Relaxed point defects in Ca3Mg2Au2P4 (P-3m1)

Each is one defect in a periodic cell, named by the atoms that it adds and removes. Nearby atoms may have rearranged, and its site needn't be the most stable one. Unless it was free, the lattice is the bulk crystal's, which may come from another functional.

Au in place of one P atom (Au15Ca21Mg14P27, charge -3, atomic moments summing to 0.3 μB), relaxed in r2SCAN:
77
Lattice="-8.505 -7.3655 0 -10.6312 3.6828 0 0 0 -14.8849" pbc="T T T"
Ca -8.507 0.014 -14.868
Ca -4.26 0 -14.881
Au -10.625 -6.124 -12.913
P -12.763 -4.915 -12.853
P -8.509 -4.922 -12.885
Au -4.257 -2.46 -12.927
Au -16.984 -2.433 -12.913
Au -12.715 -2.442 -12.932
Au -8.495 -2.422 -12.902
Au -10.627 1.284 -12.923
Au -6.364 1.253 -12.895
P -14.871 -1.254 -12.84
P -2.148 -1.252 -12.845
P -10.64 -1.222 -12.847
P -6.378 -1.241 -12.848
P -8.512 2.441 -12.832
Ca -8.5 -7.331 -10.895
Ca -14.877 -3.67 -10.903
Ca -10.602 -3.691 -10.901
Ca -6.398 -3.692 -10.898
Ca -12.756 -0.002 -10.91
Ca -8.509 0.006 -10.913
Ca -4.24 -0.003 -10.913
P -10.626 -6.148 -9.158
P -17.007 -2.471 -9.158
P -8.503 -2.433 -9.182
P -12.744 -2.459 -9.134
P -4.262 -2.477 -9.138
P -10.637 1.239 -9.14
P -6.361 1.226 -9.148
Mg -12.72 -4.926 -8.359
Mg -14.908 -1.271 -8.355
Mg -10.602 -1.226 -8.357
Mg -6.397 -1.24 -8.362
Mg -2.147 -1.22 -8.361
Mg -8.491 2.447 -8.363
Mg -8.499 -4.891 -8.198
Mg -4.268 -2.499 -6.504
Mg -12.736 -2.449 -6.501
Mg -6.345 1.22 -6.508
Mg -10.652 1.251 -6.506
Mg -10.559 -6.144 -6.445
Mg -17.091 -2.503 -6.433
Mg -8.514 -2.478 -6.416
P -10.659 -1.152 -5.75
P -6.33 -1.189 -5.758
P -12.767 -4.904 -5.75
P -14.868 -1.276 -5.747
P -2.179 -1.28 -5.748
P -8.469 2.361 -5.748
Au -8.501 -4.903 -5.494
Ca -14.9 -3.692 -3.97
Ca -10.687 -3.616 -4.021
Ca -6.32 -3.646 -4.013
Ca -12.766 -0.01 -3.979
Ca -8.493 -0.041 -3.972
Ca -4.241 -0.008 -3.976
Ca -10.628 3.558 -4.012
Au -8.519 -4.947 -2.532
Au -12.748 -4.936 -1.997
P -4.25 -2.458 -2.007
P -12.746 -2.438 -2.015
Au -14.907 -1.271 -1.985
Au -10.63 -1.236 -1.962
Au -6.39 -1.239 -1.965
Au -2.15 -1.237 -1.975
P -10.631 1.243 -1.966
P -6.363 1.238 -2.002
Au -8.507 2.418 -1.972
P -10.618 -6.131 -1.813
P -17.007 -2.464 -1.818
P -8.495 -2.439 -1.849
Ca -8.499 -7.246 -0.066
Ca -10.53 -3.73 -0.065
Ca -6.464 -3.726 -0.057
Ca -14.862 -3.686 0
Ca -12.76 0.003 -0.011

Au in place of one Ca atom (Au15Ca20Mg14P28, charge -1), relaxed in r2SCAN:
77
Lattice="-8.505 -7.3655 0 -10.6312 3.6828 0 0 0 -14.8849" pbc="T T T"
Ca -14.909 -3.707 -14.873
Ca -10.668 -3.724 -14.862
Ca -6.358 -3.731 -14.874
Ca -12.745 -0.018 -14.874
Ca -8.518 -0.018 -14.872
Ca -4.231 -0.027 -14.88
Ca -10.635 3.62 -14.847
P -8.514 -4.981 -13.017
P -2.142 -1.297 -12.972
P -8.491 2.386 -13.007
Au -10.634 -6.194 -12.896
Au -16.988 -2.511 -12.893
Au -8.502 -2.483 -12.891
Au -4.251 -2.454 -12.923
Au -12.76 -2.443 -12.876
P -14.904 -1.262 -12.857
P -10.642 -1.26 -12.871
P -6.398 -1.271 -12.869
Au -6.349 1.218 -12.912
Au -10.612 1.255 -12.877
P -12.756 -4.939 -12.835
Ca -14.913 -3.698 -10.93
Ca -10.657 -3.669 -10.908
Ca -6.339 -3.661 -10.914
Ca -12.722 0.029 -10.922
Ca -8.536 0.013 -10.915
Ca -4.23 -0.001 -10.939
Au -8.489 -5.981 -10.728
P -6.399 1.232 -9.155
P -10.625 -6.126 -9.142
P -17.016 -2.45 -9.14
P -12.772 -2.462 -9.138
P -8.495 -2.436 -9.116
P -4.232 -2.43 -9.15
P -10.634 1.127 -9.12
Mg -2.033 -1.219 -8.459
Mg -8.594 2.453 -8.456
Mg -12.776 -4.91 -8.405
Mg -10.638 -1.263 -8.353
Mg -14.881 -1.207 -8.403
Mg -6.371 -1.217 -8.389
Mg -8.502 -4.851 -8.308
Mg -10.626 -6.149 -6.513
Mg -17.022 -2.47 -6.511
Mg -12.771 -2.472 -6.508
Mg -8.497 -2.435 -6.483
Mg -4.227 -2.441 -6.531
Mg -10.633 1.178 -6.527
Mg -6.407 1.235 -6.534
P -12.765 -4.932 -5.763
P -14.894 -1.232 -5.765
P -2.11 -1.236 -5.765
P -8.521 2.445 -5.764
P -8.507 -4.91 -5.721
P -10.64 -1.267 -5.705
P -6.367 -1.227 -5.749
Ca -14.902 -3.716 -3.972
Ca -10.641 -3.719 -3.957
Ca -6.374 -3.705 -3.966
Ca -12.757 -0.019 -3.968
Ca -8.506 -0.015 -3.958
Ca -4.253 -0.026 -3.976
Ca -10.635 3.645 -3.971
P -10.624 1.208 -2.05
P -10.631 -6.149 -2.036
Au -12.781 -4.959 -1.969
Au -8.521 -4.965 -1.958
P -17.004 -2.464 -2.047
P -12.754 -2.471 -2.008
P -8.495 -2.475 -1.992
P -4.246 -2.47 -2.04
Au -14.893 -1.277 -1.977
Au -10.642 -1.285 -1.969
Au -6.39 -1.279 -1.964
Au -2.136 -1.275 -1.983
P -6.373 1.21 -2.037
Au -8.521 2.411 -1.98

Au in place of one Mg atom (Au15Ca21Mg13P28, charge -1), loosely relaxed in r2SCAN:
77
Lattice="-8.505 -7.3655 0 -10.6312 3.6828 0 0 0 -14.8849" pbc="T T T"
Ca -8.502 -7.361 -14.877
Ca -14.882 -3.68 -14.878
Ca -10.626 -3.688 -14.876
Ca -6.384 -3.684 -14.875
Ca -12.757 -0.003 -14.871
Ca -8.51 -0.004 -14.877
Ca -4.248 -0.005 -14.88
Au -10.616 -6.116 -12.891
P -12.761 -4.92 -12.889
P -8.511 -4.921 -12.9
Au -16.995 -2.426 -12.889
Au -12.729 -2.437 -12.881
Au -8.494 -2.431 -12.887
Au -4.251 -2.439 -12.883
P -14.884 -1.24 -12.883
P -10.636 -1.231 -12.877
P -6.386 -1.239 -12.893
P -2.137 -1.242 -12.88
Au -10.619 1.27 -12.881
Au -6.364 1.252 -12.905
P -8.509 2.449 -12.893
Ca -14.875 -3.671 -10.918
Ca -12.754 0.012 -10.91
Ca -8.5 0.015 -10.917
Ca -4.252 0.007 -10.92
Ca -8.5 -7.285 -10.848
Ca -10.563 -3.708 -10.846
Ca -6.436 -3.706 -10.844
P -10.67 -6.166 -9.167
P -16.961 -2.477 -9.172
P -8.499 -2.396 -9.17
P -12.746 -2.46 -9.141
P -4.26 -2.458 -9.139
P -10.635 1.237 -9.146
P -6.38 1.232 -9.149
Au -8.509 -4.909 -8.505
Mg -12.755 -4.922 -8.381
Mg -14.878 -1.24 -8.379
Mg -10.62 -1.22 -8.381
Mg -6.385 -1.223 -8.381
Mg -2.137 -1.228 -8.379
Mg -8.497 2.459 -8.384
Mg -10.522 -6.075 -6.573
Mg -8.505 -2.583 -6.574
Mg -17.12 -2.387 -6.575
Mg -12.757 -2.455 -6.511
Mg -4.253 -2.453 -6.509
Mg -10.631 1.227 -6.513
Mg -6.381 1.231 -6.51
P -12.74 -4.917 -5.758
P -14.901 -1.231 -5.757
P -10.618 -1.244 -5.756
P -6.392 -1.241 -5.759
P -2.118 -1.213 -5.755
P -8.513 2.474 -5.759
P -8.507 -4.914 -5.556
Ca -14.904 -3.683 -3.993
Ca -10.64 -3.693 -3.965
Ca -6.376 -3.691 -3.963
Ca -12.76 -0.011 -3.98
Ca -8.507 -0.03 -3.993
Ca -4.239 -0.002 -3.992
Ca -10.634 3.666 -3.964
P -10.632 -6.131 -1.976
Au -12.777 -4.933 -1.982
Au -8.517 -4.937 -1.985
P -16.998 -2.453 -1.981
P -12.752 -2.444 -2.018
P -8.497 -2.439 -1.98
P -4.243 -2.445 -2.017
Au -14.894 -1.252 -1.976
Au -10.646 -1.255 -1.977
Au -2.136 -1.257 -1.978
Au -6.386 -1.25 -1.981
P -10.623 1.232 -2.012
P -6.372 1.236 -2.031
Au -8.516 2.421 -1.982

One interstitial Mg atom (Au32Ca48Mg33P64, charge +2), relaxed in r2SCAN:
177
Lattice="0 0 14.8849 17.01 0 0 8.505 14.7311 0" pbc="T T T"
Ca 0 0 -0.001
Ca 4.256 0 -0.001
Ca 8.505 0 -0.001
Ca 12.753 -0.001 -0.001
Ca 2.128 3.686 -0.001
Ca 6.384 3.686 0.004
Ca 10.626 3.686 0.004
Ca 14.882 3.686 -0.001
Ca 4.253 7.365 -0.001
Ca 8.505 7.36 0.004
Ca 12.757 7.365 -0.001
Ca 6.377 11.045 0
Ca 10.633 11.045 -0.001
Au 2.129 1.223 1.98
Au 6.381 1.225 1.972
Au 10.628 1.225 1.972
Au 14.879 1.223 1.981
P 4.25 2.455 2.028
P 8.505 2.457 2.012
P 12.759 2.456 2.028
P 17.01 2.457 2.027
Au 4.257 4.904 1.973
Au 8.504 4.904 1.98
Au 12.751 4.905 1.972
Au 17.009 4.908 1.969
P 6.379 6.139 2.01
P 10.63 6.139 2.009
P 14.883 6.139 1.999
P 19.137 6.139 1.999
Au 6.38 8.582 1.973
Au 10.628 8.583 1.973
Au 14.881 8.586 1.97
Au 19.136 8.586 1.97
P 8.505 9.824 2.028
P 12.757 9.822 2
P 17.01 9.822 2.003
P 21.263 9.822 2
Au 8.504 12.266 1.982
Au 12.76 12.268 1.97
Au 17.009 12.271 1.97
Au 21.257 12.267 1.97
P 10.631 13.505 2.024
P 14.884 13.505 2
P 19.136 13.505 2
P 23.389 13.504 2.025
Ca 0.001 0.001 3.918
Ca 14.875 3.711 3.931
Ca 19.145 3.711 3.931
Ca 10.652 11.027 3.931
Ca 23.369 11.027 3.932
Ca 12.787 14.725 3.93
Ca 21.234 14.724 3.931
Ca 6.379 3.682 3.959
Ca 10.631 3.682 3.959
Ca 8.505 7.364 3.959
Ca 12.762 7.368 3.952
Ca 17.01 7.39 3.951
Ca 21.259 7.367 3.952
Ca 14.906 11.034 3.951
Ca 19.114 11.034 3.951
Ca 17.01 14.726 3.952
P 6.373 1.222 5.737
P 10.637 1.221 5.737
P 4.246 4.908 5.736
P 8.505 4.91 5.731
P 12.765 4.908 5.737
P 17.01 4.985 5.709
P 6.377 8.601 5.737
P 10.634 8.601 5.736
P 14.885 8.593 5.74
P 19.135 8.593 5.74
P 12.825 12.238 5.709
P 21.196 12.237 5.709
P 17.01 12.274 5.739
P 2.051 1.184 5.831
P 14.959 1.184 5.83
P 8.505 12.361 5.83
Mg 17.01 2.637 6.435
Mg 10.79 13.413 6.434
Mg 23.231 13.412 6.435
Mg 4.277 2.469 6.509
Mg 8.505 2.462 6.499
Mg 12.733 2.469 6.509
Mg 6.385 6.135 6.499
Mg 10.626 6.135 6.499
Mg 14.871 6.155 6.506
Mg 19.15 6.155 6.506
Mg 8.505 9.793 6.509
Mg 12.766 9.801 6.506
Mg 17.01 9.82 6.513
Mg 21.254 9.8 6.506
Mg 14.906 13.506 6.506
Mg 19.115 13.506 6.506
Mg 0.001 -0.001 7.435
Mg 6.4 1.224 8.378
Mg 10.609 1.224 8.378
Mg 4.261 4.93 8.378
Mg 8.505 4.91 8.37
Mg 12.749 4.929 8.378
Mg 17.01 4.938 8.375
Mg 6.365 8.575 8.378
Mg 10.644 8.576 8.378
Mg 14.889 8.596 8.384
Mg 19.13 8.595 8.384
Mg 12.782 12.261 8.375
Mg 17.01 12.268 8.384
Mg 21.237 12.261 8.375
Mg 2.282 1.318 8.451
Mg 14.727 1.316 8.45
Mg 8.505 12.095 8.45
P 17.01 2.371 9.055
P 8.505 2.457 9.144
P 6.38 6.137 9.144
P 10.63 6.137 9.144
P 14.881 6.13 9.147
P 19.138 6.13 9.147
P 12.75 9.822 9.147
P 21.269 9.822 9.147
P 10.557 13.546 9.054
P 14.878 13.509 9.147
P 19.141 13.509 9.147
P 23.463 13.546 9.054
P 4.318 2.493 9.174
P 12.692 2.492 9.174
P 8.505 9.746 9.174
P 17.01 9.82 9.152
Ca 8.505 0.004 10.931
Ca 6.401 3.696 10.932
Ca 10.609 3.696 10.932
Ca 8.505 7.34 10.932
Ca 4.256 7.363 10.932
Ca 12.753 7.363 10.932
Ca 17.01 7.367 10.925
Ca 14.884 11.048 10.925
Ca 19.135 11.047 10.925
Ca -0.001 -0.001 10.965
Ca 4.28 0.006 10.952
Ca 12.729 0.006 10.953
Ca 2.146 3.704 10.952
Ca 14.863 3.703 10.952
Ca 6.37 11.02 10.953
Ca 10.639 11.019 10.953
P 2.126 1.227 12.861
P 6.379 1.225 12.883
P 10.631 1.225 12.884
P 14.884 1.226 12.86
Au 4.258 2.463 12.913
Au 8.506 2.459 12.913
Au 12.754 2.463 12.914
Au 17.011 2.465 12.902
P 4.252 4.909 12.883
P 8.505 4.909 12.88
P 12.758 4.909 12.884
P 17.01 4.907 12.856
Au 6.378 6.145 12.913
Au 10.633 6.145 12.913
Au 14.887 6.148 12.91
Au 19.135 6.148 12.91
P 6.378 8.592 12.884
P 10.632 8.592 12.884
P 14.884 8.592 12.875
P 19.136 8.592 12.874
Au 8.506 9.823 12.915
Au 12.764 9.826 12.911
Au 17.011 9.826 12.905
Au 21.258 9.826 12.911
P 8.505 12.276 12.858
P 12.756 12.275 12.855
P 17.01 12.274 12.871
P 21.265 12.275 12.855
Au 10.636 13.508 12.903
Au 14.887 13.505 12.911
Au 19.134 13.505 12.911
Au 23.386 13.508 12.903
Ca 17.01 7.371 14.88
Ca 14.889 11.045 14.88
Ca 19.131 11.045 14.88

One Mg vacancy (Au32Ca48Mg31P64, charge -2), relaxed in r2SCAN:
175
Lattice="0 0 14.8849 17.01 0 0 8.505 14.7311 0" pbc="T T T"
Ca 4.242 0.008 0.019
Ca 8.506 0 0.002
Ca 12.77 0.009 0.02
Ca 17.011 0.017 0.038
Ca 6.369 3.685 0.02
Ca 10.643 3.686 0.02
Ca 14.899 3.677 0.038
Ca 19.124 3.676 0.037
Ca 4.25 7.358 0.019
Ca 8.506 7.366 0.02
Ca 12.763 7.359 0.019
Ca 17.011 7.355 0.018
Ca 6.386 11.057 0.02
Ca 10.626 11.058 0.02
Ca 14.886 11.051 0.002
Ca 19.136 11.051 0.002
Au 2.128 1.221 2.016
Au 6.379 1.22 1.99
Au 10.63 1.221 1.989
Au 14.882 1.222 2.016
P 4.255 2.458 2.006
P 8.506 2.458 2.011
P 12.757 2.459 2.007
P 17.011 2.458 2.025
Au 4.234 4.895 2.023
Au 8.505 4.904 2.003
Au 12.776 4.896 2.022
Au 17.01 4.907 2.015
P 6.375 6.138 2.023
P 10.637 6.139 2.023
P 14.885 6.144 2.006
P 19.138 6.143 2.005
Au 6.378 8.587 2.003
Au 10.631 8.588 2.003
Au 14.885 8.59 1.989
Au 19.136 8.589 1.989
P 8.505 9.829 2.024
P 12.759 9.823 2.013
P 17.012 9.827 2.005
P 21.264 9.823 2.013
Au 8.505 12.291 2.021
Au 12.759 12.27 1.989
Au 17.01 12.271 1.983
Au 21.26 12.27 1.989
P 10.633 13.506 2.007
P 14.887 13.505 2.006
P 19.135 13.505 2.007
P 23.389 13.506 2.008
Ca 8.506 0.002 3.976
Ca 6.371 3.678 3.981
Ca 10.642 3.679 3.981
Ca 8.506 7.366 3.983
Ca 12.768 7.361 3.981
Ca 17.012 7.374 3.987
Ca 21.255 7.36 3.981
Ca 14.884 11.049 3.976
Ca 19.138 11.048 3.976
Ca 10.632 11.06 3.981
Ca 23.389 11.06 3.981
Ca 12.765 14.727 3.987
Ca 21.257 14.728 3.987
Ca 17.01 0.108 4.095
Ca 14.98 3.628 4.097
Ca 19.041 3.627 4.098
P 2.205 1.184 5.697
P 6.404 1.226 5.75
P 14.809 1.185 5.698
P 17.011 5.003 5.696
P 10.61 1.227 5.75
P 4.246 4.907 5.752
P 8.507 4.912 5.759
P 12.766 4.909 5.751
P 6.38 8.593 5.759
P 10.631 8.595 5.759
P 14.876 8.618 5.75
P 19.147 8.617 5.751
P 8.506 12.285 5.752
P 12.773 12.259 5.751
P 17.012 12.278 5.754
P 21.249 12.259 5.75
Mg 4.247 2.415 6.501
Mg 12.766 2.417 6.501
Mg 8.506 2.454 6.522
Mg 6.369 6.132 6.52
Mg 10.644 6.134 6.52
Mg 14.924 6.156 6.5
Mg 19.099 6.155 6.5
Mg 8.505 9.835 6.52
Mg 12.761 9.824 6.522
Mg 17.012 9.824 6.52
Mg 21.262 9.825 6.522
Mg 10.664 13.531 6.501
Mg 14.886 13.505 6.52
Mg 19.137 13.506 6.52
Mg 23.357 13.532 6.501
Mg 1.943 1.334 8.251
Mg 15.068 1.335 8.253
Mg 17.011 4.701 8.25
Mg 6.367 1.238 8.389
Mg 10.645 1.238 8.39
Mg 4.232 4.899 8.379
Mg 8.506 4.917 8.397
Mg 12.781 4.9 8.379
Mg 6.384 8.592 8.397
Mg 10.628 8.592 8.397
Mg 14.883 8.581 8.389
Mg 19.139 8.58 8.39
Mg 8.505 12.302 8.379
Mg 12.745 12.284 8.39
Mg 17.011 12.278 8.394
Mg 21.278 12.284 8.389
P 4.222 2.447 9.134
P 12.788 2.448 9.134
P 14.909 6.12 9.133
P 19.113 6.119 9.133
P 10.625 13.536 9.134
P 23.397 13.536 9.134
P 8.506 2.461 9.163
P 6.373 6.136 9.159
P 10.639 6.136 9.16
P 8.506 9.831 9.16
P 12.755 9.821 9.163
P 17.011 9.82 9.158
P 21.267 9.821 9.163
P 14.882 13.507 9.158
P 19.141 13.507 9.158
P 17.011 2.457 9.405
Ca 4.208 0.029 10.897
Ca 8.506 0.007 10.928
Ca 12.803 0.029 10.897
Ca 17.011 0.009 10.932
Ca 6.358 3.679 10.925
Ca 10.654 3.679 10.925
Ca 14.891 3.684 10.932
Ca 19.132 3.683 10.932
Ca 17.011 7.317 10.898
Ca 8.506 7.368 10.934
Ca 12.775 7.352 10.925
Ca 21.247 7.352 10.925
Ca 14.88 11.049 10.928
Ca 19.141 11.048 10.929
Ca 10.626 11.073 10.926
Ca 23.395 11.073 10.925
P 2.131 1.225 12.941
P 6.379 1.229 12.882
P 10.634 1.228 12.882
P 14.88 1.224 12.942
Au 4.252 2.465 12.924
Au 8.508 2.467 12.913
Au 12.762 2.466 12.925
Au 17.012 2.463 12.932
P 4.253 4.909 12.896
P 8.506 4.911 12.893
P 12.759 4.91 12.896
P 17.011 4.913 12.94
Au 6.38 6.145 12.918
Au 10.635 6.146 12.918
Au 14.886 6.144 12.924
Au 19.139 6.143 12.924
P 6.38 8.592 12.895
P 10.632 8.593 12.896
P 14.884 8.591 12.879
P 19.138 8.591 12.879
Au 8.507 9.829 12.919
Au 12.757 9.828 12.913
Au 17.012 9.82 12.902
Au 21.267 9.827 12.913
P 8.505 12.277 12.894
P 12.757 12.276 12.88
P 17.011 12.276 12.877
P 21.265 12.276 12.881
Au 10.63 13.513 12.924
Au 14.877 13.517 12.901
Au 19.147 13.517 12.901
Au 23.393 13.513 12.924

One Au vacancy (Au31Ca48Mg32P64, charge -1), relaxed in r2SCAN:
175
Lattice="0 0 14.8849 17.01 0 0 8.505 14.7311 0" pbc="T T T"
Au 4.236 4.896 1.945
Au 12.773 4.896 1.946
Au 8.504 12.288 1.949
Au 2.127 1.222 1.964
Au 6.374 1.22 1.967
Au 10.633 1.221 1.966
Au 14.881 1.221 1.964
P 4.252 2.458 2
P 8.506 2.457 2.003
P 12.76 2.458 2
P 17.011 2.458 1.975
Au 8.504 4.903 1.964
Au 17.01 4.905 1.964
P 6.375 6.139 2
P 10.637 6.138 2
P 14.887 6.14 2
P 19.136 6.14 2
Au 6.378 8.587 1.964
Au 10.629 8.586 1.965
Au 14.885 8.585 1.968
Au 19.133 8.585 1.967
P 8.506 9.831 2
P 12.759 9.823 2.003
P 17.011 9.824 2.002
P 21.263 9.824 2.003
Au 12.755 12.271 1.967
Au 17.009 12.271 1.972
Au 21.262 12.272 1.966
P 10.632 13.509 1.999
P 14.884 13.506 1.999
P 19.138 13.507 1.999
P 23.39 13.509 1.999
Ca 2.134 3.687 3.947
Ca 14.88 3.687 3.948
Ca 8.506 14.727 3.949
Ca 4.25 0.003 3.954
Ca 8.507 0.004 3.957
Ca 12.762 0.003 3.954
Ca 6.372 3.686 3.952
Ca 10.64 3.687 3.952
Ca 4.253 7.359 3.952
Ca 8.505 7.365 3.956
Ca 12.76 7.359 3.952
Ca 17.012 7.363 3.955
Ca 14.882 11.048 3.957
Ca 19.14 11.049 3.957
Ca 6.385 11.053 3.952
Ca 10.627 11.052 3.952
P 2.126 1.232 5.735
P 6.378 1.229 5.738
P 10.636 1.23 5.738
P 14.888 1.232 5.735
P 4.252 4.911 5.743
P 8.506 4.91 5.738
P 12.76 4.912 5.743
P 17.013 4.909 5.735
P 6.378 8.595 5.737
P 10.634 8.595 5.737
P 14.886 8.592 5.737
P 19.137 8.593 5.737
P 8.507 12.278 5.742
P 12.756 12.28 5.737
P 17.012 12.278 5.735
P 21.267 12.281 5.738
Mg 4.252 2.457 6.508
Mg 8.506 2.455 6.503
Mg 12.762 2.458 6.508
Mg 17.011 2.458 6.501
Mg 6.377 6.137 6.506
Mg 10.635 6.137 6.505
Mg 14.887 6.138 6.508
Mg 19.137 6.139 6.508
Mg 8.506 9.825 6.504
Mg 12.761 9.824 6.502
Mg 17.011 9.823 6.503
Mg 21.262 9.824 6.502
Mg 10.631 13.509 6.507
Mg 14.885 13.505 6.504
Mg 19.138 13.507 6.504
Mg 23.392 13.509 6.507
Mg 2.128 1.229 8.382
Mg 6.376 1.229 8.383
Mg 10.637 1.229 8.383
Mg 14.885 1.23 8.382
Mg 4.237 4.903 8.396
Mg 8.506 4.911 8.381
Mg 12.775 4.904 8.395
Mg 17.012 4.914 8.382
Mg 6.379 8.595 8.38
Mg 10.632 8.594 8.38
Mg 14.888 8.592 8.382
Mg 19.135 8.592 8.382
Mg 8.506 12.295 8.393
Mg 12.758 12.281 8.382
Mg 17.011 12.279 8.378
Mg 21.265 12.282 8.382
P 4.248 2.453 9.149
P 8.506 2.458 9.142
P 12.765 2.453 9.149
P 17.012 2.458 9.143
P 6.375 6.137 9.142
P 10.637 6.137 9.141
P 14.892 6.139 9.148
P 19.131 6.139 9.148
P 8.506 9.829 9.14
P 12.757 9.822 9.141
P 17.012 9.825 9.143
P 21.264 9.823 9.141
P 10.634 13.512 9.148
P 14.885 13.506 9.144
P 19.137 13.506 9.144
P 23.388 13.513 9.148
Ca 4.236 0.015 10.938
Ca 8.506 0.004 10.923
Ca 12.776 0.015 10.939
Ca 6.367 3.682 10.925
Ca 10.646 3.682 10.925
Ca 17.012 7.348 10.938
Ca 8.506 7.367 10.92
Ca 12.766 7.358 10.925
Ca 21.256 7.359 10.924
Ca 10.626 11.063 10.924
Ca 14.885 11.05 10.92
Ca 19.138 11.05 10.92
Ca 23.396 11.065 10.924
Ca 17.012 0.098 10.988
Ca 14.974 3.635 10.996
Ca 19.045 3.633 11
P 6.383 1.232 12.873
P 10.632 1.232 12.874
P 2.068 1.26 12.886
P 14.95 1.265 12.885
Au 4.246 2.459 12.899
Au 8.509 2.468 12.899
Au 12.77 2.458 12.899
P 4.252 4.911 12.882
P 8.507 4.914 12.873
P 12.762 4.911 12.881
P 17.01 4.858 12.887
Au 6.38 6.146 12.899
Au 10.636 6.146 12.899
Au 14.898 6.14 12.898
Au 19.128 6.139 12.897
P 6.38 8.596 12.873
P 10.633 8.596 12.873
P 14.876 8.594 12.874
P 19.148 8.596 12.873
Au 8.507 9.829 12.898
Au 12.76 9.832 12.898
Au 17.012 9.817 12.899
Au 21.268 9.833 12.898
P 8.506 12.281 12.879
P 12.753 12.275 12.875
P 17.011 12.274 12.876
P 21.27 12.277 12.876
Au 10.636 13.527 12.898
Au 14.879 13.515 12.899
Au 19.145 13.515 12.899
Au 23.389 13.528 12.898
Ca 17.011 0.101 14.806
Ca 14.979 3.632 14.798
Ca 19.04 3.629 14.795
Ca 4.236 0.013 14.859
Ca 8.506 0.002 14.873
Ca 12.776 0.013 14.859
Ca 6.369 3.68 14.87
Ca 10.644 3.681 14.87
Ca 17.012 7.347 14.859
Ca 8.505 7.366 14.875
Ca 12.766 7.359 14.871
Ca 21.256 7.36 14.87
Ca 14.884 11.049 14.875
Ca 19.137 11.05 14.874
Ca 10.627 11.06 14.87
Ca 23.394 11.062 14.87
